Relaxed structures: F-43m GaAs(110) on R-3m RbLaS2(10-11)

6 cells of GaAs(110) on 4 of RbLaS2(10-11), with [1-10] along [01-1-1]; the film is strained by +1.1% and −3.3% in the plane and +1.0% along its normal. The learned potential PET-MAD placed the film on the substrate, for up to three pairs of terminations. DFT then relaxed up to 6 Å on each side of the interface, with the rest of the substrate held and the rest of the film rigid, and the same atoms of each slab alone.

The interface (72 As, 72 Ga, 20 La, 20 Rb and 40 S atoms), relaxed in r2SCAN+rVV10:
224
Lattice="-2.1476 7.7069 0 -15.0335 -7.7069 0 0 0 56" pbc="T T F"
Rb -10.776 -2.744 6.753
Rb -4.333 4.963 6.753
S -12.834 -0.449 7.629
S -4.244 -0.449 7.629
S -8.649 -0.517 7.669
S -2.206 7.19 7.669
La -15.051 0.896 8.649
La -6.46 0.896 8.649
La -10.727 1.006 8.706
La -2.136 1.006 8.706
S -15.005 -4.95 9.53
S -10.768 -4.888 9.478
S -8.562 2.756 9.53
S -4.325 2.819 9.478
Rb -12.928 -2.474 10.306
Rb -8.548 -2.484 10.326
Rb -6.485 5.233 10.306
Rb -2.105 5.223 10.326
S -15.024 -0.014 11.289
S -10.749 -0.015 11.301
S -6.433 -0.014 11.289
S -2.158 -0.015 11.301
La -15.034 -5.948 12.216
La -12.886 1.759 12.216
La -8.591 1.759 12.216
La -4.295 1.759 12.216
S -12.886 -4.242 13.194
S -8.591 -4.242 13.194
S -6.443 3.465 13.194
S -2.148 3.465 13.194
Rb -15.034 -1.795 14.051
Rb -10.738 -1.795 14.051
Rb -6.443 -1.795 14.051
Rb -4.295 5.912 14.051
S -15.034 -7.056 14.909
S -12.886 0.651 14.909
S -8.591 0.651 14.909
S -4.295 0.651 14.909
La -12.886 -5.35 15.887
La -10.738 2.357 15.887
La -6.443 2.357 15.887
La -2.148 2.357 15.887
S -15.034 -3.643 16.865
S -10.738 -3.643 16.865
S -8.591 4.064 16.865
S -4.295 4.064 16.865
Rb -12.886 -1.197 17.723
Rb -8.591 -1.197 17.723
Rb -4.295 -1.197 17.723
Rb -2.148 6.51 17.723
S -12.886 -6.458 18.58
S -10.738 1.249 18.58
S -6.443 1.249 18.58
S -2.148 1.249 18.58
La -8.592 2.932 19.506
La -15.039 -4.764 19.638
La -10.79 -4.776 19.551
La -4.254 2.929 19.59
S -8.615 -3.002 20.305
S -6.394 4.585 20.534
S -12.934 -3.066 20.594
S -2.143 4.635 20.743
Rb -10.866 -0.577 21.164
Rb -6.462 -0.584 21.215
Rb -2.062 -0.655 21.669
Rb -15.01 -0.56 21.845
S -8.766 1.745 22.156
S -4.226 1.755 22.275
S -12.849 1.917 22.293
S -15.007 -5.762 22.363
La -8.612 -3.86 22.92
La -6.603 3.319 23.086
La -12.769 -4.037 23.322
La -2.119 3.493 23.398
S -6.352 -2.525 23.61
S -10.671 -2.313 23.753
S -4.612 4.745 24.456
S -15.04 -2.574 24.571
Rb -10.608 0.561 24.724
Rb -4.542 -0.317 24.878
As -12.177 -3.645 26.603
As -13.327 0.255 26.584
As -7.756 1.636 26.568
As -2.401 2.914 26.636
As -6.685 -2.207 26.715
Ga -14.102 -2.088 26.668
As -3.319 6.954 26.672
Ga -4.134 4.662 26.761
Ga -12.796 -5.837 27.3
Ga -9.421 3.268 27.321
Ga -8.339 -0.604 27.357
Ga -2.859 0.731 27.452
Ga -10.945 -3.321 28.694
Ga -12.12 0.523 28.701
As -5.699 4.216 28.705
As -15.43 -2.267 28.765
As -10.177 -1.007 28.83
Ga -6.552 1.951 28.754
As -11.208 2.797 28.84
Ga -1.228 3.19 28.792
Ga -5.508 -2.023 28.87
As -4.732 0.292 28.887
Ga -2.292 6.983 28.861
As -14.433 -6.141 28.99
As -12.202 -3.541 30.818
Ga -14.127 -2.006 30.82
Ga -8.765 -0.702 30.85
As -13.308 0.28 30.841
As -7.915 1.582 30.795
As -2.567 2.872 30.834
Ga -4.467 4.42 30.827
Ga -13.002 -5.815 30.911
As -6.879 -2.292 30.866
Ga -3.354 0.591 30.9
Ga -9.828 3.124 30.863
As -3.651 6.692 30.867
As -14.39 -6.136 32.867
Ga -10.902 -3.275 32.868
As -15.464 -2.283 32.867
Ga -5.532 -1.991 32.868
As -10.095 -0.998 32.867
As -4.726 0.286 32.867
Ga -11.975 0.578 32.868
Ga -6.606 1.863 32.868
As -11.169 2.855 32.867
Ga -1.237 3.147 32.868
As -5.8 4.139 32.867
Ga -2.311 7 32.868
Ga -13.049 -5.844 34.885
As -12.243 -3.568 34.885
As -6.874 -2.283 34.885
Ga -14.123 -1.991 34.885
Ga -8.754 -0.706 34.885
As -13.316 0.286 34.885
Ga -3.385 0.578 34.885
As -7.947 1.57 34.885
As -2.578 2.855 34.885
Ga -9.828 3.147 34.885
Ga -4.459 4.432 34.885
As -3.652 6.708 34.885
As -14.39 -6.136 36.903
Ga -10.902 -3.275 36.903
As -15.464 -2.283 36.903
Ga -5.532 -1.991 36.903
As -10.095 -0.998 36.903
As -4.726 0.286 36.903
Ga -11.975 0.578 36.903
Ga -6.606 1.863 36.903
As -11.169 2.855 36.903
Ga -1.237 3.147 36.903
As -5.8 4.139 36.903
Ga -2.311 7 36.903
Ga -13.049 -5.844 38.921
As -12.243 -3.568 38.92
As -6.874 -2.283 38.92
Ga -14.123 -1.991 38.921
Ga -8.754 -0.706 38.921
As -13.316 0.286 38.92
Ga -3.385 0.578 38.921
As -7.947 1.57 38.92
As -2.578 2.855 38.92
Ga -9.828 3.147 38.921
Ga -4.459 4.432 38.921
As -3.652 6.708 38.92
As -14.39 -6.136 40.938
Ga -10.902 -3.275 40.938
As -15.464 -2.283 40.938
Ga -5.532 -1.991 40.938
As -10.095 -0.998 40.938
As -4.726 0.286 40.938
Ga -11.975 0.578 40.938
Ga -6.606 1.863 40.938
As -11.169 2.855 40.938
Ga -1.237 3.147 40.938
As -5.8 4.139 40.938
Ga -2.311 7 40.938
Ga -13.049 -5.844 42.956
As -12.243 -3.568 42.956
As -6.874 -2.283 42.956
Ga -14.123 -1.991 42.956
Ga -8.754 -0.706 42.956
As -13.316 0.286 42.956
Ga -3.385 0.578 42.956
As -7.947 1.57 42.956
As -2.578 2.855 42.956
Ga -9.828 3.147 42.956
Ga -4.459 4.432 42.956
As -3.652 6.708 42.956
As -14.368 -6.129 44.99
Ga -10.887 -3.271 44.953
As -15.442 -2.276 44.99
Ga -5.518 -1.987 44.953
As -10.073 -0.991 44.99
As -4.704 0.293 44.99
Ga -11.961 0.582 44.953
Ga -6.592 1.867 44.953
As -11.147 2.862 44.99
Ga -1.222 3.151 44.953
As -5.777 4.147 44.99
Ga -2.296 7.005 44.953
As -12.25 -3.555 46.967
As -6.881 -2.27 46.967
As -13.324 0.299 46.967
As -7.955 1.583 46.967
As -2.586 2.868 46.967
As -3.66 6.721 46.967
Ga -13.068 -5.833 47.077
Ga -14.142 -1.98 47.077
Ga -8.773 -0.696 47.077
Ga -3.404 0.589 47.077
Ga -9.846 3.158 47.077
Ga -4.477 4.442 47.077
Ga -15.876 -4.442 48.587
Ga -10.507 -3.158 48.587
Ga -5.137 -1.873 48.587
Ga -16.949 -0.589 48.587
Ga -11.58 0.696 48.587
Ga -6.211 1.98 48.587
As -14.202 -6.061 49.26
As -15.276 -2.207 49.26
As -9.907 -0.923 49.26
As -4.538 0.362 49.26
As -10.98 2.931 49.26
As -5.611 4.215 49.26

The strained slab of F-43m GaAs(110) alone (72 As and 72 Ga atoms), relaxed in r2SCAN+rVV10:
144
Lattice="-2.1476 7.7069 0 -15.0335 -7.7069 0 0 0 35.84" pbc="T T F"
As -12.06 -3.51 6.565
As -6.69 -2.225 6.564
As -13.133 0.343 6.565
As -7.764 1.628 6.564
As -2.396 2.913 6.565
As -3.469 6.766 6.564
Ga -12.658 -5.743 7.247
Ga -13.732 -1.889 7.246
Ga -8.363 -0.604 7.246
Ga -2.994 0.68 7.245
Ga -9.436 3.249 7.246
Ga -4.068 4.534 7.246
Ga -10.926 -3.282 8.748
Ga -5.557 -1.997 8.748
Ga -12 0.572 8.748
Ga -6.631 1.856 8.748
Ga -1.262 3.14 8.748
Ga -2.336 6.994 8.748
As -14.402 -6.137 8.862
As -15.476 -2.283 8.862
As -10.106 -0.999 8.862
As -4.737 0.286 8.861
As -11.18 2.855 8.862
As -5.811 4.139 8.861
As -12.225 -3.565 10.832
As -6.856 -2.281 10.832
As -13.299 0.288 10.832
As -7.93 1.573 10.832
As -2.561 2.857 10.832
As -3.635 6.71 10.832
Ga -13.039 -5.848 10.879
Ga -14.113 -1.994 10.879
Ga -8.744 -0.71 10.879
Ga -3.375 0.575 10.879
Ga -9.818 3.144 10.879
Ga -4.449 4.428 10.879
As -14.396 -6.138 12.874
Ga -10.907 -3.277 12.874
As -15.469 -2.285 12.874
Ga -5.538 -1.993 12.874
As -10.1 -1 12.874
As -4.731 0.284 12.874
Ga -11.981 0.576 12.874
Ga -6.612 1.861 12.874
As -11.174 2.853 12.874
Ga -1.243 3.145 12.874
As -5.805 4.138 12.874
Ga -2.316 6.999 12.874
Ga -13.055 -5.846 14.892
As -12.248 -3.569 14.892
As -6.879 -2.285 14.892
Ga -14.128 -1.993 14.892
Ga -8.759 -0.708 14.892
As -13.322 0.284 14.892
Ga -3.39 0.576 14.892
As -7.953 1.569 14.892
As -2.584 2.853 14.892
Ga -9.833 3.145 14.892
Ga -4.464 4.43 14.892
As -3.657 6.707 14.892
As -14.396 -6.138 16.909
Ga -10.907 -3.277 16.91
As -15.469 -2.285 16.909
Ga -5.538 -1.993 16.91
As -10.1 -1 16.909
As -4.731 0.284 16.909
Ga -11.981 0.576 16.91
Ga -6.612 1.861 16.91
As -11.174 2.853 16.909
Ga -1.243 3.145 16.91
As -5.805 4.138 16.909
Ga -2.316 6.999 16.91
Ga -13.055 -5.846 18.927
As -12.248 -3.569 18.927
As -6.879 -2.285 18.927
Ga -14.128 -1.993 18.927
Ga -8.759 -0.708 18.927
As -13.322 0.284 18.927
Ga -3.39 0.576 18.927
As -7.953 1.569 18.927
As -2.584 2.853 18.927
Ga -9.833 3.145 18.927
Ga -4.464 4.43 18.927
As -3.657 6.707 18.927
As -14.396 -6.138 20.945
Ga -10.907 -3.277 20.945
As -15.469 -2.285 20.945
Ga -5.538 -1.993 20.945
As -10.1 -1 20.945
As -4.731 0.284 20.945
Ga -11.981 0.576 20.945
Ga -6.612 1.861 20.945
As -11.174 2.853 20.945
Ga -1.243 3.145 20.945
As -5.805 4.138 20.945
Ga -2.316 6.999 20.945
Ga -13.055 -5.846 22.963
As -12.248 -3.569 22.962
As -6.879 -2.285 22.962
Ga -14.128 -1.993 22.963
Ga -8.759 -0.708 22.963
As -13.322 0.284 22.962
Ga -3.39 0.576 22.963
As -7.953 1.569 22.962
As -2.584 2.853 22.962
Ga -9.833 3.145 22.963
Ga -4.464 4.43 22.963
As -3.657 6.707 22.962
As -14.373 -6.131 24.996
Ga -10.892 -3.273 24.96
As -15.447 -2.277 24.996
Ga -5.523 -1.988 24.96
As -10.078 -0.993 24.996
As -4.709 0.292 24.996
Ga -11.966 0.581 24.96
Ga -6.597 1.865 24.96
As -11.152 2.861 24.996
Ga -1.228 3.15 24.96
As -5.783 4.145 24.996
Ga -2.302 7.003 24.96
As -12.255 -3.557 26.973
As -6.886 -2.272 26.973
As -13.329 0.297 26.973
As -7.96 1.581 26.973
As -2.591 2.866 26.973
As -3.665 6.719 26.973
Ga -13.073 -5.835 27.083
Ga -14.147 -1.982 27.083
Ga -8.778 -0.697 27.083
Ga -3.409 0.587 27.083
Ga -9.852 3.156 27.083
Ga -4.483 4.441 27.083
Ga -15.881 -4.444 28.594
Ga -10.512 -3.159 28.594
Ga -5.143 -1.875 28.594
Ga -16.955 -0.59 28.594
Ga -11.586 0.694 28.594
Ga -6.216 1.979 28.594
As -14.207 -6.062 29.267
As -15.281 -2.209 29.267
As -9.912 -0.924 29.267
As -4.543 0.36 29.267
As -10.986 2.929 29.267
As -5.617 4.213 29.267
